Relaxed point defects in Y2Ge2O7 (Fd-3m)

Each is one defect in a periodic cell, named by the atoms that it adds and removes. Nearby atoms may have rearranged, and its site needn't be the most stable one. Unless it was free, the lattice is the bulk crystal's, which may come from another functional.

O in place of one Y atom (Ge16O57Y15, charge +1, atomic moments summing to 1.7 μB), loosely relaxed in r2SCAN:
88
Lattice="0 9.915 0 -9.915 0 0 0 0 9.915" pbc="T T T"
Ge -2.54 2.498 0.027
Ge -0.011 4.945 0.006
Ge -7.416 7.376 0.025
Y -2.381 7.533 0.042
Ge -4.969 9.903 0.006
Y -7.338 2.577 0.075
O -8.872 1.042 0.761
O -1.26 3.712 0.766
O -6.203 8.654 0.766
O -3.687 6.228 1.238
O -5.783 1.233 1.252
O -1.826 1.299 1.305
O -3.764 3.258 1.255
O -8.681 4.133 1.252
O -6.657 6.151 1.254
O -0.745 6.179 1.265
O -8.616 8.089 1.304
O -3.736 9.169 1.265
O -6.215 3.7 1.747
O -1.293 8.622 1.844
Y -0.108 2.399 2.397
Y -7.515 9.807 2.396
Ge -2.516 0.015 2.503
Ge -4.98 2.472 2.512
Ge -7.443 4.935 2.511
Y -2.488 4.964 2.492
Ge -9.9 7.398 2.503
Y -4.95 7.426 2.492
O -3.753 1.238 3.267
O -8.676 6.162 3.266
O -1.258 0.759 3.727
O -6.215 1.702 3.731
O -8.212 3.7 3.731
O -4.203 3.713 3.733
O -1.217 3.668 3.675
O -6.202 5.711 3.733
O -1.242 6.658 3.736
O -9.155 8.656 3.726
O -6.246 8.698 3.675
O -3.257 8.673 3.736
O -8.693 1.221 4.109
O -3.719 6.196 4.205
Ge -7.452 2.462 4.94
Y -0.006 4.959 4.937
Y -4.956 9.909 4.938
Y -2.499 2.478 4.953
Ge -4.96 4.954 4.971
Y -7.436 7.416 4.953
Ge -2.474 7.441 4.983
Ge -0.001 9.913 4.959
O -6.211 3.703 5.721
O -1.223 8.691 5.722
O -6.72 1.241 6.232
O -3.72 1.224 6.198
O -0.729 1.26 6.218
O -8.674 3.195 6.232
O -3.727 4.2 6.21
O -8.691 6.195 6.198
O -5.714 6.188 6.21
O -1.719 6.212 6.206
O -3.702 8.196 6.207
O -8.654 9.185 6.218
O -1.266 3.767 6.633
O -6.146 8.649 6.633
Y -4.953 2.482 7.423
Ge -0.091 2.581 7.411
Y -7.432 4.962 7.423
Ge -2.486 4.997 7.44
Ge -4.917 7.428 7.44
Ge -7.333 9.823 7.412
Y -2.429 0.01 7.504
Y -9.904 7.487 7.505
O -3.701 6.213 8.208
O -8.713 1.202 8.336
O -1.361 1.858 8.601
O -8.057 8.554 8.601
O -6.226 0.751 8.679
O -9.163 3.689 8.679
O -6.187 3.728 8.686
O -3.256 3.745 8.681
O -1.225 5.713 8.684
O -6.169 6.658 8.681
O -4.202 8.69 8.684
O -1.204 8.711 8.695
O -3.765 1.265 9.179
O -8.65 6.149 9.179
O -9.386 0.532 9.442
Y -4.908 5.007 9.887

O in place of one Y atom (Ge16O57Y15, charge -1), loosely relaxed in r2SCAN:
88
Lattice="0 9.915 0 -9.915 0 0 0 0 9.915" pbc="T T T"
Y -5.027 4.895 0.038
O -0.536 9.39 0.381
O -1.28 3.781 0.736
O -6.142 8.642 0.736
O -8.721 1.201 1.232
O -5.725 1.212 1.233
O -3.786 3.282 1.223
O -8.711 4.198 1.233
O -6.641 6.137 1.223
O -3.733 6.19 1.222
O -0.764 6.229 1.224
O -3.694 9.158 1.225
O -1.9 1.439 1.39
O -8.486 8.022 1.388
O -1.175 8.749 1.551
O -6.237 3.686 1.711
Y -0.051 2.401 2.389
Y -7.522 9.869 2.388
Ge -2.573 0.117 2.47
Ge -5.01 2.478 2.47
Ge -7.445 4.912 2.471
Y -2.49 4.951 2.48
Ge -9.806 7.35 2.471
Y -4.969 7.432 2.48
O -3.8 1.247 3.302
O -8.675 6.123 3.302
O -1.274 0.725 3.719
O -6.228 1.717 3.708
O -8.206 3.693 3.707
O -4.209 3.723 3.706
O -1.238 3.719 3.714
O -6.199 5.713 3.706
O -1.249 6.728 3.661
O -9.196 8.648 3.719
O -6.203 8.682 3.714
O -3.195 8.674 3.662
O -8.705 1.217 4.197
O -3.717 6.206 4.184
Ge -7.457 2.465 4.937
Ge -4.965 4.957 4.944
Y -4.982 0.013 4.977
Y -2.485 2.488 4.961
Y -9.91 4.941 4.979
Y -7.434 7.437 4.961
Ge -2.469 7.454 4.962
Ge -0.013 9.909 4.961
O -6.205 3.717 5.712
O -1.237 8.685 5.806
O -6.653 1.229 6.169
O -3.681 1.217 6.244
O -0.771 1.249 6.186
O -8.693 3.269 6.169
O -3.727 4.194 6.182
O -8.704 6.241 6.244
O -5.727 6.195 6.182
O -1.721 6.194 6.16
O -3.726 8.203 6.162
O -8.672 9.151 6.186
O -1.241 3.739 6.648
O -6.182 8.681 6.646
Ge -7.443 0.001 7.438
Y -4.978 2.48 7.434
Ge -0.006 2.477 7.439
Y -7.442 4.942 7.432
Ge -2.477 4.964 7.405
Ge -4.958 7.445 7.405
Y -2.38 0.125 7.55
Y -9.797 7.543 7.551
O -8.607 1.314 8.071
O -3.699 6.222 8.155
O -1.34 1.836 8.597
O -8.086 8.581 8.595
O -6.181 0.739 8.655
O -9.183 3.741 8.655
O -6.247 3.675 8.681
O -3.281 3.764 8.669
O -1.241 5.771 8.654
O -6.157 6.641 8.669
O -4.152 8.681 8.656
O -1.109 8.812 9.04
O -3.73 1.255 9.158
O -8.666 6.192 9.157
Y -7.578 2.344 9.836
Y -2.571 7.349 9.825
Ge -4.954 0.005 9.907
Ge -2.499 2.52 9.909
Ge -0.002 4.968 9.906
Ge -7.402 7.423 9.908

O in place of one Y atom (Ge16O57Y15, charge -3), loosely relaxed in r2SCAN:
88
Lattice="0 9.915 0 -9.915 0 0 0 0 9.915" pbc="T T T"
Y -2.387 7.531 0.052
O -1.272 3.713 0.733
O -6.201 8.643 0.734
O -8.953 0.958 0.967
O -5.686 1.2 1.197
O -3.756 3.256 1.213
O -8.714 4.228 1.197
O -6.66 6.158 1.212
O -3.72 6.197 1.205
O -0.789 6.168 1.232
O -3.746 9.126 1.232
O -1.884 1.302 1.299
O -8.611 8.029 1.301
O -6.187 3.727 1.708
O -8.067 1.845 1.84
O -1.345 8.569 1.828
Ge -4.996 2.448 2.446
Y -0.151 2.353 2.351
Ge -7.466 4.918 2.447
Y -7.558 9.761 2.356
Y -2.502 4.946 2.452
Y -4.972 7.416 2.454
Ge -0.025 7.413 2.459
Ge -2.501 9.89 2.458
O -3.756 1.214 3.253
O -8.701 6.157 3.253
O -1.271 0.736 3.709
O -6.187 1.708 3.726
O -8.208 3.725 3.724
O -4.206 3.701 3.699
O -1.253 3.677 3.675
O -6.214 5.707 3.699
O -1.256 6.623 3.728
O -9.18 8.643 3.71
O -6.237 8.661 3.676
O -3.289 8.66 3.728
O -8.713 1.199 4.225
O -3.737 6.178 4.177
Ge -7.465 2.448 4.918
Y -2.503 2.455 4.942
Ge -4.979 4.936 4.934
Y -0.01 4.938 4.935
Y -7.457 7.415 4.94
Y -4.981 9.901 4.932
Ge -0.018 9.897 4.949
Ge -2.488 7.427 4.961
O -6.214 3.701 5.706
O -1.246 8.67 5.706
O -6.66 1.213 6.157
O -3.72 1.207 6.194
O -0.789 1.234 6.166
O -8.702 3.255 6.156
O -3.737 4.179 6.177
O -8.704 6.196 6.193
O -5.736 6.177 6.177
O -1.741 6.187 6.184
O -3.729 8.174 6.184
O -8.681 9.127 6.167
O -1.255 3.731 6.62
O -6.185 8.66 6.622
Y -4.972 2.455 7.414
Ge -0.026 2.461 7.41
Y -7.457 4.943 7.414
Ge -2.489 4.964 7.424
Ge -4.953 7.427 7.425
Ge -7.454 9.889 7.412
Y -2.386 0.053 7.528
Y -9.859 7.528 7.527
O -8.616 1.3 8.026
O -3.728 6.187 8.17
O -6.202 0.734 8.641
O -1.349 1.83 8.564
O -9.182 3.713 8.64
O -8.088 8.568 8.567
O -6.239 3.675 8.663
O -3.292 3.731 8.658
O -1.246 5.709 8.666
O -6.185 6.622 8.658
O -4.207 8.669 8.666
O -1.23 8.685 8.684
O -3.747 1.234 9.124
O -8.681 6.168 9.125
Y -7.567 2.349 9.75
Ge -2.501 2.461 9.888
Y -4.979 4.936 9.903
Ge -0.019 4.952 9.895
Ge -7.453 7.414 9.888
Ge -4.963 9.896 9.895

O in place of one Y atom (Ge16O57Y15, charge -5), relaxed in r2SCAN:
88
Lattice="0 9.915 0 -9.915 0 0 0 0 9.915" pbc="T T T"
Ge -4.951 0.016 0.02
Ge -2.458 2.498 0.027
Ge -9.905 4.97 0.019
Ge -7.423 7.464 0.028
O -1.238 3.755 0.805
O -6.163 8.684 0.803
O -3.648 6.273 1.197
O -5.712 1.248 1.252
O -8.656 1.266 1.27
O -3.74 3.296 1.253
O -8.672 4.212 1.252
O -6.627 6.181 1.252
O -0.721 6.213 1.262
O -3.71 9.201 1.265
O -1.843 1.384 1.389
O -8.537 8.08 1.389
O -6.201 3.722 1.743
O -1.288 8.635 1.92
Y -0.062 2.402 2.405
Y -7.52 9.865 2.41
Ge -2.458 0.022 2.502
Ge -4.969 2.49 2.495
Ge -7.432 4.954 2.496
Y -2.455 5.008 2.475
Ge -9.901 7.465 2.5
Y -4.91 7.472 2.474
O -3.741 1.248 3.301
O -8.676 6.182 3.3
O -6.202 1.737 3.725
O -8.186 3.72 3.724
O -4.197 3.726 3.729
O -1.236 3.722 3.728
O -6.197 5.726 3.732
O -1.229 6.662 3.735
O -6.199 8.686 3.728
O -3.261 8.696 3.737
O -1.238 0.799 3.76
O -9.122 8.683 3.76
O -8.673 1.248 4.217
O -3.732 6.195 4.154
Ge -9.905 0.015 4.974
Ge -7.432 2.492 4.958
Y -2.453 2.468 5.012
Ge -4.958 4.963 4.966
Y -0.024 4.997 5.002
Ge -2.478 7.444 4.999
Y -7.451 7.461 5.004
Y -4.927 9.904 5
O -1.221 8.701 5.65
O -6.196 3.728 5.73
O -1.798 6.033 6.038
O -3.882 8.13 6.045
O -6.627 1.248 6.186
O -0.723 1.256 6.219
O -8.676 3.296 6.186
O -3.732 4.15 6.199
O -5.769 6.192 6.197
O -8.663 9.2 6.22
O -3.648 1.192 6.279
O -8.729 6.275 6.278
O -1.228 3.73 6.668
O -6.187 8.696 6.668
Ge -2.479 4.994 7.449
Ge -4.93 7.444 7.448
Ge -7.423 0.023 7.469
Ge -9.901 2.496 7.469
Y -4.913 2.472 7.473
Y -7.453 5.003 7.467
Y -0.008 7.685 7.685
Y -2.251 9.902 7.684
O -2.121 7.792 7.793
O -8.537 1.385 8.083
O -3.881 6.042 8.135
O -1.286 1.915 8.641
O -8 8.64 8.644
O -6.163 0.799 8.687
O -6.2 3.724 8.69
O -3.261 3.733 8.7
O -9.123 3.757 8.686
O -1.223 5.646 8.708
O -6.188 6.664 8.7
O -4.266 8.702 8.705
O -3.709 1.261 9.205
O -8.662 6.215 9.204
O -0.78 9.144 9.151
Y -7.521 2.404 9.868
Y -4.93 4.995 9.912
Y -2.247 7.672 9.902

O in place of one Y atom (Ge16O57Y15, charge -2, atomic moments summing to 0.9 μB), loosely relaxed in r2SCAN:
88
Lattice="0 9.915 0 -9.915 0 0 0 0 9.915" pbc="T T T"
Y -2.393 7.521 0.035
O -1.274 3.71 0.733
O -6.204 8.64 0.733
O -8.946 0.968 0.971
O -5.684 1.201 1.199
O -3.754 3.247 1.217
O -8.714 4.23 1.198
O -6.667 6.16 1.217
O -3.72 6.195 1.203
O -0.79 6.172 1.234
O -3.742 9.125 1.234
O -1.886 1.294 1.29
O -8.62 8.029 1.291
O -6.187 3.727 1.706
O -8.063 1.851 1.845
O -1.331 8.584 1.822
Y -0.144 2.366 2.365
Y -7.548 9.77 2.366
Ge -4.999 2.447 2.453
Ge -7.468 4.916 2.453
Y -2.505 4.947 2.456
Y -4.969 7.411 2.457
Ge -0.021 7.399 2.47
Ge -2.515 9.894 2.47
O -3.755 1.217 3.25
O -8.698 6.159 3.251
O -1.274 0.734 3.706
O -6.19 1.701 3.725
O -8.214 3.724 3.724
O -4.209 3.699 3.698
O -1.255 3.683 3.681
O -6.216 5.705 3.698
O -1.261 6.632 3.722
O -9.181 8.641 3.707
O -6.232 8.659 3.681
O -3.282 8.654 3.722
O -8.715 1.199 4.226
O -3.736 6.178 4.179
Ge -7.465 2.45 4.914
Y -2.505 2.458 4.943
Ge -4.979 4.935 4.934
Y -0.008 4.937 4.936
Y -7.457 7.41 4.942
Y -4.98 9.905 4.934
Ge -0.018 9.897 4.95
Ge -2.491 7.424 4.963
O -6.214 3.7 5.703
O -1.247 8.668 5.704
O -6.665 1.22 6.159
O -3.721 1.207 6.193
O -0.79 1.235 6.169
O -8.695 3.249 6.159
O -3.735 4.18 6.177
O -8.707 6.195 6.193
O -5.734 6.179 6.177
O -1.736 6.187 6.183
O -3.727 8.179 6.183
O -8.68 9.125 6.17
O -1.257 3.726 6.627
O -6.189 8.658 6.628
Y -4.974 2.458 7.408
Ge -0.022 2.47 7.397
Y -7.457 4.941 7.407
Ge -2.487 4.964 7.418
Ge -4.951 7.427 7.418
Ge -7.445 9.892 7.397
Y -2.396 0.036 7.516
Y -9.879 7.519 7.516
O -8.628 1.287 8.03
O -3.73 6.184 8.17
O -6.206 0.733 8.638
O -1.337 1.827 8.577
O -9.182 3.709 8.638
O -8.088 8.578 8.578
O -6.234 3.681 8.66
O -3.281 3.726 8.655
O -1.248 5.707 8.665
O -6.189 6.634 8.654
O -4.207 8.667 8.665
O -1.223 8.692 8.688
O -3.743 1.235 9.123
O -8.68 6.171 9.123
Y -7.554 2.361 9.76
Ge -2.512 2.469 9.891
Y -4.979 4.936 9.902
Ge -0.018 4.952 9.894
Ge -7.445 7.402 9.891
Ge -4.963 9.897 9.895

O in place of one Y atom (Ge16O57Y15, charge -4, atomic moments summing to 0.9 μB), loosely relaxed in r2SCAN:
88
Lattice="0 9.915 0 -9.915 0 0 0 0 9.915" pbc="T T T"
Ge -4.957 0.014 0.018
Ge -2.464 2.496 0.026
Ge -9.909 4.965 0.017
Ge -7.424 7.458 0.028
Y -2.299 7.624 0.071
O -1.24 3.749 0.798
O -6.171 8.681 0.798
O -8.68 1.242 1.245
O -5.714 1.244 1.249
O -8.677 4.208 1.248
O -3.664 6.258 1.218
O -3.742 3.292 1.253
O -6.629 6.18 1.253
O -0.731 6.206 1.267
O -3.716 9.191 1.267
O -1.84 1.364 1.369
O -8.557 8.084 1.369
O -6.2 3.723 1.74
O -1.299 8.623 1.903
Y -0.059 2.392 2.397
Y -7.53 9.864 2.396
Ge -2.463 0.022 2.502
Ge -4.972 2.488 2.493
Ge -7.435 4.95 2.492
Y -2.461 4.988 2.483
Ge -9.9 7.458 2.501
Y -4.933 7.46 2.485
O -3.742 1.248 3.297
O -8.674 6.18 3.297
O -6.2 1.734 3.727
O -8.189 3.72 3.725
O -4.192 3.729 3.732
O -1.229 3.721 3.725
O -6.194 5.73 3.732
O -1.226 6.658 3.744
O -6.202 8.692 3.724
O -3.265 8.696 3.745
O -1.24 0.793 3.754
O -9.128 8.681 3.754
O -8.677 1.243 4.214
O -3.723 6.201 4.179
Ge -9.909 0.013 4.97
Ge -7.435 2.488 4.955
Y -2.46 2.48 4.992
Ge -4.954 4.968 4.971
Y -0.016 4.99 4.994
Y -7.442 7.46 4.992
Ge -2.471 7.452 4.99
Y -4.935 9.91 4.991
O -6.194 3.729 5.733
O -1.219 8.704 5.665
O -1.759 6.112 6.116
O -3.806 8.169 6.12
O -6.629 1.249 6.185
O -0.732 1.261 6.211
O -8.674 3.293 6.184
O -3.724 4.175 6.205
O -5.746 6.2 6.204
O -8.661 9.189 6.213
O -3.665 1.216 6.262
O -8.706 6.258 6.263
O -1.226 3.741 6.662
O -6.182 8.696 6.663
Ge -7.424 0.023 7.463
Ge -9.901 2.496 7.462
Y -4.934 2.482 7.467
Y -7.441 4.986 7.466
Ge -2.471 4.985 7.456
Ge -4.936 7.451 7.456
Y -2.301 0.065 7.626
Y -9.847 7.624 7.629
O -2.012 7.901 7.908
O -8.558 1.365 8.086
O -3.809 6.114 8.171
O -1.3 1.897 8.627
O -8.024 8.626 8.631
O -6.171 0.792 8.685
O -6.203 3.719 8.698
O -3.265 3.74 8.7
O -9.129 3.75 8.684
O -1.22 5.659 8.708
O -6.182 6.658 8.7
O -4.259 8.703 8.708
O -0.842 9.084 9.086
O -3.716 1.262 9.195
O -8.66 6.208 9.194
Y -7.53 2.392 9.866
Y -4.935 4.985 9.913

O in place of one Ge atom (Ge15O57Y16, charge +2, atomic moments summing to 1.7 μB), loosely relaxed in r2SCAN:
88
Lattice="0 9.915 0 -9.915 0 0 0 0 9.915" pbc="T T T"
Ge -2.473 2.478 0.018
Y -4.964 4.951 0.01
Ge -7.436 7.441 0.022
Y -2.471 7.443 0.003
O -1.253 3.72 0.762
O -6.195 8.664 0.764
O -8.68 1.234 1.236
O -5.756 1.197 1.203
O -1.726 1.235 1.24
O -8.721 4.157 1.199
O -3.717 6.198 1.219
O -8.678 8.188 1.244
O -3.734 3.241 1.313
O -6.669 6.181 1.326
O -0.745 6.182 1.26
O -3.731 9.168 1.257
O -6.245 3.67 1.679
O -1.245 8.668 1.725
Ge -5.034 2.394 2.4
Ge -7.527 4.876 2.395
Y -4.907 7.495 2.443
Ge -2.473 0.011 2.481
Y -0.051 2.454 2.457
Y -2.429 5.004 2.451
Ge -9.902 7.438 2.484
Y -7.46 9.867 2.459
O -3.736 1.301 3.249
O -8.601 6.178 3.254
O -1.255 0.755 3.725
O -6.244 1.675 3.678
O -8.243 3.668 3.674
O -4.378 3.74 3.737
O -1.283 3.714 3.718
O -1.184 6.687 3.746
O -6.201 8.628 3.719
O -9.16 8.659 3.728
O -3.226 8.727 3.743
O -6.15 5.488 3.772
O -3.595 6.327 4.025
O -8.72 1.194 4.161
O -5.333 4.606 4.609
Ge -7.527 2.389 4.882
Y -4.965 0.001 4.955
Y -2.433 2.45 5.012
Y -9.913 4.949 4.953
Y -7.472 7.496 5.023
Ge -2.453 7.463 4.999
Ge -0.018 9.9 4.957
O -6.148 3.772 5.491
O -1.231 8.684 5.751
O -3.717 1.209 6.2
O -6.669 1.318 6.187
O -0.745 1.255 6.188
O -8.599 3.248 6.186
O -8.71 6.2 6.202
O -1.727 6.191 6.197
O -3.725 8.19 6.198
O -8.662 9.172 6.19
O -3.587 4.022 6.316
O -5.895 6.332 6.317
O -1.18 3.739 6.691
O -6.177 8.739 6.693
Ge -7.438 0.017 7.446
Y -2.47 0 7.449
Ge -9.9 2.479 7.444
Y -4.889 2.45 7.497
Y -7.466 5.03 7.501
Ge -2.46 4.984 7.464
Y -0.004 7.445 7.451
Ge -4.933 7.456 7.464
O -8.679 1.238 8.193
O -3.728 6.188 8.192
O -6.199 3.717 8.63
O -6.193 0.761 8.666
O -1.243 1.722 8.674
O -9.157 3.725 8.663
O -3.226 3.74 8.744
O -1.235 5.742 8.686
O -8.194 8.672 8.676
O -4.175 8.681 8.686
O -1.241 8.677 8.683
O -6.175 6.689 8.75
O -3.73 1.253 9.174
O -8.662 6.186 9.178
Y -7.46 2.454 9.867
Ge -0.019 4.951 9.902
Ge -4.964 9.899 9.902
Y -0.005 9.909 9.913

O in place of one Ge atom (Ge15O57Y16, charge -2), loosely relaxed in r2SCAN:
88
Lattice="0 9.915 0 -9.915 0 0 0 0 9.915" pbc="T T T"
Y -0.015 0.003 0.003
Y -7.439 2.509 0.014
Ge -9.902 4.956 0.007
Ge -7.452 7.438 0.009
Y -2.506 7.433 0.013
O -1.253 3.7 0.732
O -6.217 8.692 0.795
O -3.764 3.216 1.091
O -8.673 1.227 1.224
O -5.725 1.24 1.238
O -1.735 1.233 1.233
O -6.723 6.162 1.18
O -0.769 6.194 1.227
O -8.688 8.197 1.249
O -3.716 9.127 1.207
O -8.681 4.185 1.253
O -3.729 6.184 1.266
O -6.19 3.725 1.73
O -1.247 8.662 1.696
Y -2.533 4.83 2.437
Y -7.441 0.016 2.506
Y -9.876 2.478 2.479
Ge -4.94 2.472 2.472
Ge -7.409 4.988 2.517
Y -5.058 7.366 2.485
Ge -0.018 7.42 2.483
Ge -2.498 9.865 2.461
O -3.765 1.092 3.216
O -8.76 6.163 3.236
O -3.966 3.55 3.548
O -6.267 5.909 3.609
O -1.253 0.734 3.699
O -6.19 1.729 3.724
O -8.176 3.732 3.731
O -1.2 3.694 3.694
O -1.256 6.683 3.716
O -3.254 8.569 3.695
O -9.172 8.689 3.704
O -6.21 8.697 3.73
O -8.681 1.254 4.184
O -3.517 6.024 4.305
Y -2.535 2.441 4.832
Y -7.381 7.325 4.948
Ge -9.901 0.008 4.956
Ge -7.41 2.518 4.987
Y -0.033 4.957 4.956
Ge -2.426 7.464 4.991
Y -4.986 9.902 4.979
O -4.286 5.36 5.356
O -1.245 8.709 5.728
O -6.268 3.609 5.909
O -3.516 4.309 6.02
O -6.724 1.179 6.16
O -0.769 1.226 6.194
O -3.729 1.269 6.185
O -8.762 3.236 6.16
O -8.744 6.185 6.186
O -1.661 6.251 6.249
O -3.736 8.172 6.185
O -8.695 9.145 6.216
O -6.035 6.375 6.374
O -1.259 3.716 6.682
O -6.141 8.804 6.724
Y -7.378 4.946 7.329
Ge -7.452 0.01 7.436
Y -2.504 0.014 7.432
Y -5.061 2.485 7.366
Ge -0.018 2.484 7.419
Ge -5.027 7.447 7.446
Y -9.881 7.451 7.449
Ge -2.427 4.992 7.463
O -8.688 1.249 8.196
O -3.736 6.186 8.171
O -3.256 3.695 8.566
O -6.216 0.795 8.69
O -1.247 1.697 8.661
O -9.173 3.707 8.686
O -6.209 3.729 8.698
O -1.245 5.73 8.708
O -8.201 8.691 8.69
O -4.196 8.674 8.673
O -1.259 8.678 8.677
O -6.143 6.724 8.803
O -3.715 1.206 9.126
O -8.695 6.217 9.145
Ge -2.498 2.461 9.863
Y -4.987 4.978 9.898
Ge -4.965 9.914 9.913

O in place of one Ge atom (Ge15O57Y16, charge -4), loosely relaxed in r2SCAN:
88
Lattice="0 9.915 0 -9.915 0 0 0 0 9.915" pbc="T T T"
Ge -2.438 2.484 0.005
Ge -7.431 7.477 0.004
Y -4.931 4.985 0.051
O -1.194 3.7 0.763
O -6.216 8.721 0.763
O -3.736 3.211 1.147
O -6.704 6.179 1.146
O -8.68 1.235 1.224
O -1.699 1.232 1.227
O -5.701 1.262 1.177
O -8.653 4.213 1.176
O -3.688 6.228 1.246
O -0.77 6.218 1.205
O -8.683 8.215 1.227
O -3.697 9.145 1.206
O -6.184 3.731 1.742
O -1.238 8.677 1.694
Ge -4.924 2.486 2.466
Y -0.024 2.49 2.455
Ge -7.43 4.991 2.465
Ge -0.009 7.429 2.473
Y -7.424 9.892 2.456
Ge -2.486 9.906 2.474
Y -2.592 4.973 2.621
Y -4.943 7.325 2.621
O -3.758 1.16 3.197
O -8.755 6.157 3.196
O -6.238 1.633 3.595
O -4.013 3.599 3.575
O -8.284 3.677 3.593
O -6.316 5.903 3.572
O -1.236 0.759 3.689
O -1.219 3.719 3.723
O -1.183 6.696 3.735
O -9.156 8.679 3.688
O -6.196 8.697 3.723
O -3.219 8.732 3.736
O -8.709 1.206 4.122
O -3.631 6.285 4.071
Y -4.992 0.049 4.942
Ge -7.491 2.426 4.853
Y -2.615 2.604 4.947
Y -9.866 4.925 4.942
Y -7.31 7.3 4.945
Ge -2.503 7.412 4.919
Ge -0.011 9.903 4.934
O -6.223 3.706 5.128
O -1.243 8.672 5.706
O -6.72 1.206 6.078
O -8.71 3.196 6.078
O -3.727 1.222 6.202
O -0.758 1.219 6.198
O -8.692 6.189 6.202
O -1.71 6.209 6.189
O -3.706 8.205 6.189
O -8.696 9.158 6.198
O -3.57 4.015 6.307
O -5.9 6.345 6.307
O -6.204 3.708 6.547
O -1.122 3.77 6.681
O -6.145 8.793 6.681
Ge -7.416 0.04 7.39
Ge -9.875 2.499 7.39
Ge -2.473 4.943 7.4
Ge -4.972 7.443 7.4
Y -0.014 7.447 7.38
Y -2.468 9.9 7.381
Y -7.35 5.129 7.55
Y -4.783 2.564 7.553
O -8.652 1.263 8.18
O -3.713 6.202 8.183
O -6.177 0.79 8.651
O -1.203 1.728 8.659
O -9.125 3.738 8.651
O -1.233 5.735 8.658
O -8.187 8.712 8.659
O -4.179 8.682 8.659
O -1.232 8.683 8.663
O -6.162 3.752 8.836
O -3.161 3.768 8.759
O -6.148 6.753 8.758
O -8.712 6.273 9.15
O -3.642 1.202 9.152
Y -9.903 0.012 9.889
Ge -4.943 0 9.901
Y -7.42 2.495 9.911
Ge 0.001 4.972 9.9
Y -2.482 7.432 9.904

O in place of one Ge atom (Ge15O57Y16, charge -6), loosely relaxed in r2SCAN:
88
Lattice="0 9.915 0 -9.915 0 0 0 0 9.915" pbc="T T T"
Ge -4.931 0.027 0.034
Ge -2.455 2.504 0.041
Ge -9.89 4.986 0.028
Ge -7.416 7.462 0.045
Y -2.454 7.46 0.037
Y -9.864 0.052 0.058
Y -7.348 2.573 0.055
O -1.178 3.729 0.794
O -6.188 8.745 0.796
O -1.655 1.238 1.244
O -3.659 3.211 1.244
O -6.037 3.917 1.243
O -3.706 6.203 1.177
O -0.741 6.246 1.238
O -8.686 8.27 1.238
O -3.671 9.175 1.242
O -8.631 1.285 1.288
O -5.714 1.286 1.299
O -8.64 4.198 1.287
O -6.713 6.275 1.252
O -1.228 8.691 1.75
Ge -2.46 0.041 2.509
Ge -5.017 2.553 2.53
Ge -7.366 4.86 2.542
Ge -9.876 7.46 2.507
Y -7.35 0.052 2.58
Y -9.867 2.566 2.571
Y -2.65 4.924 2.572
Y -5.012 7.247 2.557
O -6.735 3.134 3.141
O -3.678 1.238 3.215
O -8.674 6.263 3.213
O -4.104 3.649 3.644
O -6.271 5.786 3.644
O -1.187 0.792 3.735
O -1.332 3.73 3.736
O -6.181 8.568 3.728
O -9.128 8.743 3.733
O -1.15 6.729 3.773
O -3.178 8.77 3.779
O -6.062 1.234 3.946
O -8.628 3.894 3.885
O -3.605 6.317 4.034
O -8.65 1.289 4.203
Ge -7.353 2.521 4.866
Y -2.662 2.572 4.92
Y -7.35 7.248 4.904
Ge -2.483 7.428 4.934
Ge -9.894 0.027 4.991
Y -0.118 4.989 5.008
Y -4.905 9.77 5.005
O -6.268 3.635 5.791
O -1.225 8.687 5.751
O -3.708 1.175 6.207
O -8.735 6.207 6.209
O -1.741 6.229 6.234
O -3.676 8.167 6.243
O -0.744 1.233 6.253
O -6.717 1.254 6.298
O -8.682 3.213 6.254
O -3.609 4.03 6.322
O -5.884 6.313 6.314
O -8.682 9.177 6.251
O -1.153 3.768 6.737
O -6.142 8.77 6.742
Y -7.348 4.903 7.247
Y -5.011 2.552 7.26
Ge -2.484 4.93 7.433
Ge -4.987 7.432 7.434
Ge -7.417 0.038 7.471
Y -2.455 0.033 7.466
Ge -9.874 2.502 7.462
Y -9.882 7.46 7.461
O -3.677 6.239 8.169
O -8.687 1.234 8.276
O -6.185 3.728 8.573
O -1.227 1.745 8.695
O -9.125 3.73 8.741
O -1.225 5.748 8.692
O -8.173 8.69 8.696
O -4.168 8.692 8.696
O -1.199 8.715 8.719
O -6.19 0.79 8.757
O -3.179 3.775 8.773
O -6.144 6.737 8.77
O -3.671 1.237 9.182
O -8.681 6.247 9.18
Y -4.91 5.006 9.775
